Relaxed structures from a DFT study of an O vacancy holding one H in amorphous In-Ga-Zn oxide (In:Ga:Zn = 3:1:1)

They can include metastable forms and reference structures, such as a clean host or a free molecule. Learned potentials proposed many of the starting structures, and made any amorphous part.

A periodic cell (Ga14HIn42O97Zn14, charge +1), relaxed in r2SCAN:
168
Lattice="13.011 0 0 0 13.011 0 0 0 13.011" pbc="T T T"
Zn 1.044 8.194 0.141
O 5.09 9.757 0.229
In 6.234 0.635 0.259
In 1.366 2.971 0.51
O 12.527 9.451 0.484
In 11.144 3.252 0.837
O 2.542 4.805 0.815
Zn 6.586 8.696 0.886
Ga 3.56 10.715 0.944
In 8.926 11.411 0.95
O 12.909 0.335 1.076
In 7.544 3.366 1.199
In 4.327 3.734 1.221
O 6.224 5.084 1.188
In 0.203 11.316 1.27
Zn 11.025 8.667 1.385
O 10.049 1.532 1.486
O 5.716 2.276 1.475
O 9.436 4.439 1.533
O 8.13 9.628 1.615
O 4.786 12.301 1.577
O 2.194 11.716 1.7
O 10.785 11.457 1.837
O 7.654 12.87 1.752
O 12.897 3.135 1.932
O 1.176 7.607 1.966
O 2.717 2.297 2.061
Zn 11.407 0.392 2.232
O 3.442 9.51 2.537
In 3.155 0.305 2.622
In 2.201 5.977 2.588
O 6.051 7.784 2.63
Ga 5.891 5.957 2.818
Zn 8.822 1.219 2.924
O 4.143 5.163 2.966
O 7.871 3.085 3.219
O 10.476 8.762 3.182
O 0.047 10.496 3.229
In 6.2 12.261 3.207
Ga 4.892 9.003 3.458
In 1.604 9.069 3.484
In 1.1 2.617 3.65
In 8.165 8.899 3.698
In 9.655 4.28 3.803
In 10.952 10.738 3.832
O 1.491 4.608 3.93
O 11.425 5.355 3.878
O 6.172 10.284 3.901
O 8.726 6.748 3.969
O 4.674 0.337 4.132
Zn 10.661 7.111 4.148
O 11.739 12.825 4.085
O 1.653 0.558 4.218
O 7.689 0.365 4.393
O 9.922 2.195 4.472
O 6.171 5.372 4.519
O 8.972 10.735 4.499
O 1.789 7.243 4.602
In 0.537 11.882 4.914
In 4.352 4.368 4.994
In 0.178 5.743 5.063
In 7.673 2.364 5.168
O 4.45 8.553 5.176
O 3.115 2.653 5.27
O 1.527 10.085 5.401
O 12.991 2.538 5.519
In 11.306 1.152 5.643
Ga 4.426 1.321 5.622
Ga 8.294 12.052 5.573
O 8.581 4.291 5.714
In 7.638 6.279 5.746
O 11.953 7.414 5.691
O 7.432 8.484 5.78
O 11.725 10.674 5.896
O 5.683 2.695 5.961
In 5.751 9.857 6.176
In 3.016 7.618 6.346
In 1.662 1.413 6.42
O 6.721 11.726 6.43
O 3.666 5.574 6.501
In 0.013 9.085 6.474
O 9.77 12.7 6.535
O 0.127 0.004 6.774
O 3.482 0.413 6.938
O 10.96 4.811 7.008
O 0.698 5.267 7.013
O 8.089 2.116 7.225
Ga 9.506 3.688 7.258
O 9.037 6.812 7.358
Ga 10.66 11.097 7.361
O 10.806 2.218 7.484
In 12.543 3.583 7.504
O 6.591 5.505 7.491
In 11.134 6.759 7.555
O 1.408 8.09 7.6
O 4.062 10.403 7.598
In 8.314 8.693 7.848
In 6.492 3.413 7.895
In 2.505 4.599 7.926
O 11.346 9.009 7.917
O 1.456 2.756 8.038
O 4.323 7.61 8.078
O 9.064 10.556 8.131
O 6.448 9.53 8.233
Ga 3.593 12.086 8.254
In 9.382 0.852 8.382
Zn 6.734 11.527 8.367
Ga 5.087 6.016 8.505
O 4.534 4.199 8.78
Zn 0.068 12.661 8.761
O 8.644 4.071 8.867
O 11.088 12.114 8.883
Ga 4.629 9.219 8.973
O 1.957 12.011 9.167
O 5.133 12.313 9.312
In 8.075 5.947 9.362
O 7.89 12.729 9.413
O 12.016 6.889 9.539
O 12.416 3.782 9.642
O 2.352 5.769 9.648
In 1.454 7.685 9.637
Ga 11.608 8.716 9.7
O 6.433 2.594 9.801
O 8.966 7.743 9.784
O 3.256 2.019 10.027
O 6.127 6.355 10.008
Zn 6.269 0.662 10.162
O 12.858 0.963 10.182
In 1.274 2.511 10.195
O 3.01 9.016 10.155
In 9.378 11.407 10.207
O 9.566 1.731 10.303
Zn 11.346 2.353 10.346
O 0.225 9.398 10.294
Ga 4.713 3.017 10.521
O 5.378 9.47 10.676
H 7.014 9.713 10.683
Zn 8.181 3.078 10.776
O 10.535 9.697 10.856
In 1.927 10.766 10.9
In 12.575 5.388 11.037
O 7.779 10.176 11.137
Zn 3.322 0.61 11.466
O 8.03 4.925 11.564
O 5.112 1.407 11.674
O 1.155 4.044 11.68
O 0.991 6.887 11.704
In 8.881 8.498 11.7
In 5.637 11.335 11.696
In 2.734 5.547 11.766
Zn 12.063 10.283 11.815
O 4.558 4.258 11.922
Ga 4.039 8.751 11.862
O 3.514 11.77 11.938
O 0.287 11.716 11.979
In 6.059 5.91 12.055
Ga 12.95 0.547 12.181
O 1.634 1.396 12.19
O 9.643 12.151 12.157
O 11.562 1.877 12.27
O 4.208 6.983 12.291
Zn 9.642 1.072 12.374
O 11.134 4.799 12.384
O 7.929 2.08 12.6
O 2.479 9.502 12.741
O 7.463 7.345 12.778
In 9.365 5.807 12.957
O 10.289 7.644 12.964

A periodic cell (Ga14HIn42O97Zn14, charge +1), relaxed in HSE06:
168
Lattice="13.011 0 0 0 13.011 0 0 0 13.011" pbc="T T T"
Zn 1.063 8.189 0.143
O 5.08 9.761 0.247
In 6.246 0.652 0.251
In 1.388 2.986 0.505
O 12.538 9.449 0.482
In 11.153 3.218 0.818
O 2.569 4.804 0.811
Zn 6.588 8.69 0.909
Ga 3.559 10.714 0.964
In 8.908 11.406 0.959
O 12.885 0.287 1.053
In 7.548 3.381 1.209
In 4.339 3.742 1.226
O 6.22 5.084 1.2
In 0.231 11.298 1.257
Zn 11.025 8.666 1.38
O 10.062 1.526 1.504
O 5.727 2.293 1.46
O 9.454 4.418 1.525
O 4.782 12.312 1.587
O 8.108 9.647 1.656
O 2.201 11.751 1.665
O 7.64 12.862 1.758
O 12.904 3.095 1.903
O 10.75 11.44 1.857
O 1.23 7.607 1.97
O 2.718 2.299 2.057
Zn 11.404 0.353 2.228
In 3.154 0.315 2.617
In 2.207 5.963 2.59
O 5.967 7.78 2.617
O 3.425 9.563 2.58
Ga 5.866 5.964 2.819
Zn 8.803 1.194 2.913
O 4.133 5.143 2.989
O 7.899 3.064 3.217
O 10.523 8.766 3.185
O 0.07 10.508 3.216
In 6.182 12.263 3.206
Ga 4.877 9.021 3.477
In 1.599 9.062 3.5
In 1.094 2.617 3.639
In 8.161 8.947 3.731
In 9.712 4.181 3.803
In 10.972 10.726 3.837
O 1.412 4.616 3.88
O 11.388 5.35 3.909
O 6.169 10.293 3.906
O 8.682 6.866 3.983
O 4.667 0.35 4.124
O 11.745 12.809 4.1
O 1.651 0.567 4.209
Zn 10.626 7.109 4.157
O 7.671 0.361 4.402
O 9.926 2.151 4.487
O 6.178 5.377 4.511
O 8.998 10.736 4.526
O 1.785 7.242 4.612
In 0.541 11.886 4.913
In 4.386 4.371 5.017
In 0.17 5.754 5.065
In 7.679 2.36 5.168
O 4.428 8.583 5.195
O 3.122 2.677 5.267
O 1.488 10.083 5.403
O 12.989 2.532 5.511
Ga 4.414 1.333 5.61
Ga 8.291 12.054 5.574
In 11.322 1.136 5.655
O 8.611 4.294 5.684
In 7.644 6.288 5.731
O 11.95 7.401 5.702
O 7.399 8.497 5.814
O 11.721 10.665 5.913
O 5.691 2.69 5.957
In 5.743 9.858 6.199
In 1.657 1.433 6.408
In 3.016 7.613 6.352
O 6.73 11.706 6.432
O 3.656 5.575 6.494
In 0.004 9.071 6.483
O 9.758 12.706 6.546
O 0.134 0.016 6.761
O 3.461 0.421 6.913
O 0.706 5.236 6.986
O 10.96 4.815 7.066
O 8.089 2.132 7.217
Ga 9.505 3.691 7.252
O 9.023 6.825 7.347
Ga 10.652 11.114 7.359
O 10.804 2.218 7.475
In 12.544 3.584 7.511
O 6.586 5.496 7.462
In 11.113 6.768 7.563
O 1.411 8.081 7.598
O 4.07 10.411 7.607
In 8.293 8.698 7.845
In 6.493 3.418 7.895
In 2.503 4.604 7.923
O 11.366 8.97 7.923
O 1.458 2.764 8.032
O 4.325 7.609 8.09
O 9.089 10.528 8.144
Ga 3.587 12.099 8.237
O 6.444 9.538 8.255
In 9.37 0.861 8.382
Zn 6.714 11.54 8.371
Ga 5.098 6.015 8.493
O 8.624 4.079 8.848
O 4.534 4.208 8.763
Zn 0.07 12.66 8.757
O 11.082 12.115 8.884
Ga 4.63 9.227 8.982
O 1.956 11.994 9.149
In 8.078 5.947 9.34
O 5.125 12.362 9.266
O 7.906 12.721 9.408
O 12.436 3.77 9.649
O 2.335 5.766 9.641
O 11.992 6.865 9.554
In 1.477 7.689 9.634
Ga 11.619 8.697 9.704
O 6.429 2.602 9.792
O 8.955 7.73 9.767
O 3.25 2.047 10.042
O 6.146 6.325 9.993
Zn 6.26 0.664 10.155
O 12.881 0.967 10.18
In 1.276 2.518 10.195
O 3.013 9.021 10.158
In 9.372 11.385 10.207
O 9.562 1.75 10.286
Zn 11.358 2.332 10.342
O 0.237 9.375 10.29
Ga 4.718 3.025 10.525
O 5.367 9.509 10.689
H 7.009 9.728 10.697
Zn 8.174 3.087 10.78
O 10.542 9.678 10.853
In 1.942 10.773 10.89
In 12.597 5.382 11.03
O 7.794 10.153 11.139
Zn 3.329 0.626 11.475
O 8.053 4.939 11.578
O 5.116 1.43 11.676
O 1.176 4.049 11.679
O 1.005 6.879 11.699
In 8.87 8.466 11.675
In 2.748 5.55 11.754
Zn 12.085 10.263 11.802
In 5.634 11.34 11.751
O 4.572 4.279 11.912
Ga 4.042 8.765 11.868
O 3.515 11.777 11.911
In 6.069 5.923 12.044
O 0.298 11.707 11.951
Ga 12.961 0.536 12.176
O 1.627 1.407 12.2
O 9.599 12.135 12.16
O 11.549 1.845 12.262
O 4.215 6.99 12.252
Zn 9.632 1.056 12.362
O 11.178 4.792 12.397
O 7.938 2.094 12.618
O 2.488 9.512 12.744
O 7.438 7.363 12.761
In 9.408 5.779 12.951
O 10.248 7.638 12.976

A periodic cell (Ga14HIn42O97Zn14, charge +1), relaxed in r2SCAN:
168
Lattice="13.011 0 0 0 13.011 0 0 0 13.011" pbc="T T T"
Zn 0.975 8.232 0.042
O 5.123 9.703 0.195
In 6.31 0.426 0.268
O 12.468 9.507 0.366
In 1.385 2.942 0.459
In 8.902 11.257 0.72
In 11.159 3.295 0.806
O 2.566 4.766 0.8
Ga 3.606 10.727 0.829
Zn 6.607 8.616 0.877
O 12.887 0.302 1.017
In 7.548 3.363 0.995
O 6.096 5.042 1.208
In 0.283 11.3 1.193
O 5.725 2.249 1.255
Zn 10.989 8.695 1.303
O 10.079 1.549 1.416
In 4.3 3.692 1.377
O 9.456 4.443 1.53
O 2.254 11.771 1.56
O 4.852 12.272 1.568
O 8.089 9.564 1.677
O 7.742 12.731 1.716
O 10.701 11.395 1.768
O 12.923 3.139 1.877
O 1.153 7.608 1.875
Zn 11.356 0.306 2.136
O 2.719 2.265 2.053
O 3.425 9.561 2.488
In 3.192 0.274 2.611
In 2.145 5.968 2.552
O 5.982 7.757 2.604
Zn 8.803 1.204 2.805
Ga 5.823 5.946 2.81
O 4.075 5.154 3.025
O 7.825 3.031 3.087
O 10.517 8.738 3.133
O 0.07 10.52 3.154
In 6.253 12.223 3.199
Ga 4.866 9.021 3.403
In 1.591 9.055 3.411
In 1.07 2.591 3.61
In 9.602 4.277 3.728
In 8.171 8.889 3.686
In 10.944 10.721 3.766
O 1.443 4.586 3.895
O 11.394 5.332 3.868
O 8.723 6.726 3.917
O 6.152 10.275 3.906
O 11.724 12.807 4.018
O 4.72 0.351 4.095
Zn 10.66 7.099 4.1
O 1.664 0.538 4.183
O 7.731 0.339 4.337
O 9.894 2.198 4.41
O 6.167 5.341 4.49
O 1.77 7.23 4.532
O 9.002 10.674 4.551
In 0.523 11.864 4.878
In 4.366 4.356 5.025
In 0.147 5.751 5.008
In 7.691 2.345 5.084
O 4.437 8.578 5.128
O 3.127 2.646 5.268
O 1.521 10.051 5.346
O 12.977 2.506 5.484
Ga 8.325 12.045 5.548
In 11.278 1.138 5.569
Ga 4.441 1.306 5.602
O 8.562 4.273 5.682
In 7.635 6.276 5.678
O 11.929 7.411 5.676
O 7.405 8.467 5.737
O 11.739 10.669 5.843
O 5.714 2.671 5.925
In 5.727 9.892 6.133
In 3.018 7.665 6.284
In 1.666 1.396 6.389
In 0.013 9.075 6.444
O 6.732 11.759 6.391
O 3.635 5.615 6.469
O 9.8 12.691 6.502
O 0.155 12.985 6.745
O 3.492 0.402 6.912
O 0.6 5.274 6.972
O 10.897 4.807 7.084
O 8.121 2.085 7.186
Ga 9.475 3.648 7.243
O 9.042 6.85 7.297
Ga 10.699 11.064 7.348
O 10.804 2.198 7.432
O 6.559 5.499 7.409
In 12.5 3.555 7.461
O 1.411 8.028 7.539
In 11.153 6.769 7.554
O 4.057 10.404 7.588
In 6.54 3.374 7.847
In 2.405 4.641 7.824
In 8.311 8.754 7.755
O 11.381 9.056 7.913
O 1.442 2.768 7.994
O 4.377 7.625 8.023
O 9.072 10.589 8.125
O 6.452 9.583 8.159
Ga 3.603 12.087 8.246
Zn 6.762 11.559 8.326
In 9.437 0.802 8.363
Ga 5.021 5.983 8.426
O 4.487 4.129 8.549
Zn 0.089 12.649 8.742
O 11.106 12.123 8.848
O 8.553 4.068 8.865
Ga 4.696 9.216 8.957
In 7.995 6.007 9.097
O 1.993 12.055 9.2
O 5.159 12.332 9.282
O 7.92 12.712 9.439
O 11.954 6.914 9.536
O 12.429 3.804 9.6
O 2.491 5.772 9.58
In 1.553 7.683 9.588
O 8.705 7.808 9.717
Ga 11.729 8.783 9.714
O 6.332 2.554 9.782
O 3.261 1.944 9.983
O 6.094 6.027 9.968
O 12.846 0.981 10.131
O 3.092 9.013 10.12
Zn 6.271 0.642 10.167
In 1.272 2.506 10.151
Ga 4.58 3.175 10.187
O 0.37 9.375 10.166
In 9.392 11.402 10.241
O 9.575 1.756 10.255
Zn 11.348 2.39 10.316
O 5.497 9.311 10.656
Zn 8.132 3.004 10.788
O 10.533 9.658 10.785
In 1.918 10.719 10.89
In 12.539 5.41 11.003
Zn 3.257 0.496 11.386
O 1.148 4.041 11.635
O 1.003 6.867 11.633
In 8.726 8.547 11.619
In 5.846 11.129 11.607
O 5.033 1.325 11.81
O 4.501 4.143 11.776
In 2.725 5.516 11.752
Ga 4.08 8.704 11.822
O 8.046 10.492 11.817
O 0.287 11.718 11.902
O 3.613 11.693 11.886
O 7.877 4.568 12.023
Zn 11.68 10.673 11.969
Ga 12.941 0.546 12.126
O 1.642 1.375 12.135
In 6.018 5.791 12.053
O 10.179 12.146 12.092
O 11.625 1.951 12.231
H 5.045 2.214 12.206
O 11.081 4.846 12.341
O 4.209 6.926 12.25
Zn 9.746 1.039 12.362
O 7.929 1.814 12.54
O 7.428 7.251 12.714
O 2.494 9.466 12.695
O 10.179 7.7 12.899
In 9.315 5.849 12.982

A periodic cell (Ga14HIn42O97Zn14, charge +1), relaxed in HSE06:
168
Lattice="13.011 0 0 0 13.011 0 0 0 13.011" pbc="T T T"
Zn 0.99 8.228 0.036
O 5.119 9.71 0.204
In 6.308 0.44 0.262
O 12.481 9.517 0.361
In 1.408 2.963 0.455
In 8.873 11.234 0.731
In 11.164 3.267 0.785
O 2.595 4.767 0.799
Ga 3.607 10.742 0.821
Zn 6.605 8.6 0.892
O 12.864 0.254 0.994
In 7.546 3.374 1.005
O 6.086 5.042 1.222
In 0.324 11.285 1.173
O 5.73 2.267 1.251
Zn 11.011 8.686 1.302
O 10.091 1.541 1.432
In 4.306 3.692 1.408
O 9.476 4.422 1.536
O 2.268 11.806 1.532
O 4.85 12.298 1.572
O 8.067 9.563 1.71
O 7.72 12.719 1.712
O 12.925 3.1 1.845
O 10.654 11.377 1.782
O 1.196 7.609 1.875
Zn 11.351 0.262 2.126
O 2.719 2.27 2.054
O 3.408 9.611 2.511
In 3.19 0.285 2.612
In 2.151 5.962 2.555
O 5.897 7.755 2.588
Zn 8.782 1.177 2.788
Ga 5.799 5.954 2.815
O 7.85 3.009 3.089
O 4.065 5.134 3.052
O 10.581 8.737 3.134
O 0.094 10.535 3.134
In 6.233 12.228 3.198
Ga 4.844 9.043 3.414
In 1.589 9.055 3.417
In 1.053 2.593 3.596
In 9.66 4.178 3.725
In 8.155 8.932 3.719
O 1.367 4.595 3.841
In 10.961 10.706 3.764
O 11.359 5.328 3.905
O 8.684 6.847 3.937
O 6.143 10.285 3.91
O 11.725 12.789 4.028
O 4.71 0.362 4.092
Zn 10.628 7.1 4.114
O 1.657 0.551 4.171
O 7.715 0.33 4.34
O 9.899 2.155 4.428
O 6.171 5.354 4.488
O 1.768 7.229 4.53
O 9.026 10.672 4.566
In 0.523 11.869 4.872
In 4.402 4.356 5.049
In 0.138 5.761 5.007
In 7.705 2.334 5.087
O 4.41 8.61 5.139
O 3.14 2.669 5.273
O 1.486 10.054 5.338
O 12.974 2.503 5.472
Ga 8.327 12.042 5.544
In 11.296 1.117 5.582
Ga 4.433 1.318 5.597
O 8.593 4.276 5.653
In 7.645 6.284 5.667
O 11.931 7.4 5.694
O 7.37 8.481 5.773
O 5.728 2.666 5.925
O 11.738 10.659 5.854
In 5.718 9.893 6.148
In 3.022 7.649 6.282
In 1.659 1.417 6.373
In 0.013 9.066 6.448
O 6.744 11.737 6.387
O 3.631 5.61 6.462
O 9.791 12.69 6.51
O 0.158 13.001 6.726
O 3.469 0.408 6.887
O 0.615 5.243 6.941
O 10.899 4.816 7.144
O 8.13 2.098 7.179
Ga 9.481 3.651 7.236
O 9.033 6.869 7.293
Ga 10.697 11.065 7.349
O 10.808 2.2 7.422
O 6.566 5.492 7.392
In 12.5 3.561 7.47
O 1.422 8.021 7.53
In 11.135 6.785 7.565
O 4.063 10.414 7.592
In 6.553 3.376 7.849
In 2.408 4.643 7.819
In 8.281 8.759 7.764
O 11.413 9.037 7.923
O 1.443 2.776 7.988
O 4.379 7.618 8.033
O 9.098 10.557 8.14
O 6.442 9.596 8.177
Ga 3.592 12.099 8.228
Zn 6.735 11.576 8.323
In 9.437 0.802 8.362
Ga 5.043 5.983 8.425
O 4.497 4.139 8.542
Zn 0.089 12.653 8.734
O 8.543 4.077 8.848
O 11.1 12.128 8.842
Ga 4.689 9.224 8.96
In 8.003 6.007 9.074
O 1.985 12.032 9.176
O 5.146 12.384 9.234
O 7.936 12.697 9.431
O 11.925 6.9 9.549
O 12.445 3.797 9.61
O 2.465 5.762 9.572
In 1.577 7.682 9.577
O 8.684 7.8 9.716
Ga 11.746 8.771 9.723
O 6.334 2.553 9.771
O 3.253 1.97 9.999
O 6.12 6.017 9.959
O 12.87 0.989 10.129
O 3.094 9.011 10.119
Zn 6.269 0.635 10.165
O 9.57 1.77 10.235
In 1.274 2.518 10.152
Ga 4.587 3.182 10.178
O 0.392 9.348 10.165
In 9.383 11.375 10.239
Zn 11.356 2.37 10.312
O 5.476 9.354 10.662
Zn 8.126 3.002 10.8
O 10.546 9.649 10.783
In 1.921 10.719 10.875
In 12.55 5.406 10.999
Zn 3.263 0.513 11.409
O 1.163 4.047 11.639
O 1.012 6.854 11.627
In 8.739 8.518 11.616
In 5.859 11.132 11.648
O 4.513 4.167 11.75
In 2.737 5.519 11.742
O 5.034 1.354 11.818
Ga 4.081 8.718 11.823
O 8.063 10.448 11.833
O 0.289 11.715 11.874
O 3.597 11.695 11.874
In 6.025 5.796 12.045
Zn 11.666 10.692 11.979
Ga 12.953 0.541 12.122
O 1.637 1.39 12.149
O 7.885 4.57 12.053
O 10.145 12.127 12.09
O 11.61 1.922 12.223
H 5.039 2.243 12.205
O 4.218 6.931 12.214
Zn 9.74 1.021 12.367
O 11.104 4.841 12.35
O 7.936 1.824 12.561
O 7.427 7.246 12.71
O 2.5 9.473 12.692
O 10.162 7.682 12.917
In 9.336 5.827 12.994

A periodic cell (Ga14HIn42O97Zn14, charge +1), relaxed in r2SCAN:
168
Lattice="13.011 0 0 0 13.011 0 0 0 13.011" pbc="T T T"
Zn 0.91 8.205 0.095
O 5.067 9.754 0.155
O 12.461 9.519 0.436
In 6.354 0.699 0.501
In 1.379 2.91 0.481
O 2.473 4.814 0.816
Ga 3.527 10.661 0.827
In 8.873 11.305 0.838
In 11.174 3.37 0.861
Zn 6.554 8.691 0.883
O 12.954 0.332 1.059
In 7.57 3.54 1.052
O 6.099 5.165 1.214
In 0.317 11.316 1.232
O 5.712 2.445 1.301
In 4.265 3.826 1.285
Zn 10.94 8.734 1.341
O 10.12 1.607 1.473
O 9.478 4.553 1.532
O 2.301 11.806 1.583
O 4.95 12.402 1.604
O 8.097 9.548 1.661
O 10.758 11.43 1.728
O 7.766 12.82 1.764
O 12.943 3.16 1.917
O 1.08 7.599 1.932
Zn 11.407 0.362 2.15
O 2.741 2.3 2.06
O 3.362 9.517 2.465
In 3.256 0.316 2.628
In 2.088 5.966 2.599
O 5.957 7.803 2.59
Ga 5.791 6.004 2.841
Zn 8.857 1.298 2.894
O 4.052 5.197 3.021
O 7.832 3.118 3.122
O 10.486 8.782 3.187
O 0.074 10.551 3.176
In 6.321 12.28 3.322
Ga 4.817 9.034 3.394
In 1.545 9.043 3.456
In 1.11 2.597 3.647
In 8.174 8.934 3.675
In 9.558 4.435 3.762
In 10.927 10.795 3.755
O 11.438 5.383 3.89
O 8.782 6.622 3.936
O 6.075 10.304 3.866
O 1.472 4.582 3.978
O 11.756 12.865 4.02
O 4.742 0.407 4.14
Zn 10.691 7.147 4.148
O 1.697 0.55 4.211
O 8.887 10.903 4.193
O 7.788 0.408 4.418
O 9.925 2.345 4.413
O 6.138 5.382 4.513
O 1.736 7.222 4.576
In 0.535 11.883 4.896
In 4.346 4.37 5.025
In 7.711 2.397 5.133
In 0.136 5.746 5.078
O 4.394 8.555 5.11
O 3.139 2.65 5.335
O 1.508 10.049 5.374
In 11.269 1.236 5.54
O 0.007 2.516 5.551
O 7.383 8.459 5.602
Ga 8.363 11.942 5.634
Ga 4.472 1.322 5.667
In 7.615 6.327 5.702
O 8.548 4.328 5.759
O 11.916 7.437 5.754
O 11.773 10.701 5.806
O 5.721 2.707 5.987
In 5.741 9.862 6.063
In 2.99 7.665 6.307
O 6.603 11.815 6.276
In 1.684 1.393 6.436
O 9.867 12.851 6.429
O 3.658 5.603 6.523
In 12.991 9.111 6.497
O 0.189 12.968 6.794
O 3.518 0.41 6.978
O 0.65 5.236 7.013
O 8.967 10.591 6.987
O 10.919 4.865 7.15
O 8.131 2.149 7.244
Ga 10.68 11.139 7.25
Ga 9.485 3.714 7.298
O 8.979 6.938 7.346
O 6.551 5.516 7.445
O 10.821 2.267 7.464
In 12.52 3.57 7.533
O 4.003 10.341 7.542
In 11.082 6.834 7.612
O 1.369 8.036 7.556
In 6.553 3.411 7.903
In 2.435 4.623 7.88
In 8.396 8.876 7.903
O 4.318 7.605 8.043
O 11.25 9.14 7.986
O 1.512 2.729 8.105
O 6.427 9.536 8.076
Zn 6.74 11.524 8.199
Ga 3.575 12.01 8.222
In 9.473 0.843 8.339
Ga 5.011 5.986 8.429
O 4.491 4.127 8.66
Zn 0.067 12.646 8.747
O 10.95 12.088 8.842
O 8.562 4.116 8.932
Ga 4.662 9.199 8.917
In 7.976 6.054 9.143
O 1.979 12.037 9.2
O 7.904 12.732 9.24
O 5.155 12.166 9.269
H 8.426 10.193 9.464
O 12.428 3.777 9.642
O 2.434 5.786 9.617
O 11.962 6.97 9.559
In 1.469 7.688 9.6
O 8.814 7.78 9.815
Ga 11.631 8.835 9.792
Zn 6.284 0.654 9.908
O 6.37 2.579 9.88
O 6.065 6.058 9.989
O 3.039 9.022 10.12
O 0.309 9.402 10.148
O 12.872 0.949 10.165
In 1.397 2.399 10.216
O 9.581 1.728 10.3
O 3.483 1.897 10.25
Ga 4.677 3.261 10.337
Zn 11.369 2.359 10.361
In 9.295 11.522 10.358
O 5.472 9.24 10.616
Zn 8.18 3.044 10.848
O 10.495 9.737 10.916
In 1.831 10.709 10.887
In 12.552 5.385 10.987
Zn 3.474 0.433 11.499
In 5.66 11.103 11.479
O 1.193 3.983 11.627
In 8.613 8.731 11.627
O 5.673 0.175 11.689
O 0.956 6.865 11.662
In 2.684 5.543 11.773
Ga 4.005 8.694 11.798
O 4.508 4.22 11.894
O 3.525 11.605 11.909
O 7.894 4.677 12.022
O 7.798 10.697 11.993
O 0.246 11.716 11.953
In 6.017 5.89 12.079
Zn 11.608 10.724 12.112
Ga 12.979 0.551 12.172
O 1.721 1.318 12.17
O 10.097 12.207 12.166
O 11.676 1.98 12.285
O 4.164 6.947 12.281
O 11.113 4.897 12.37
Zn 9.764 1.114 12.467
O 7.975 1.958 12.65
O 7.371 7.383 12.678
O 2.422 9.429 12.708
In 9.348 5.944 12.939
O 10.093 7.828 12.909
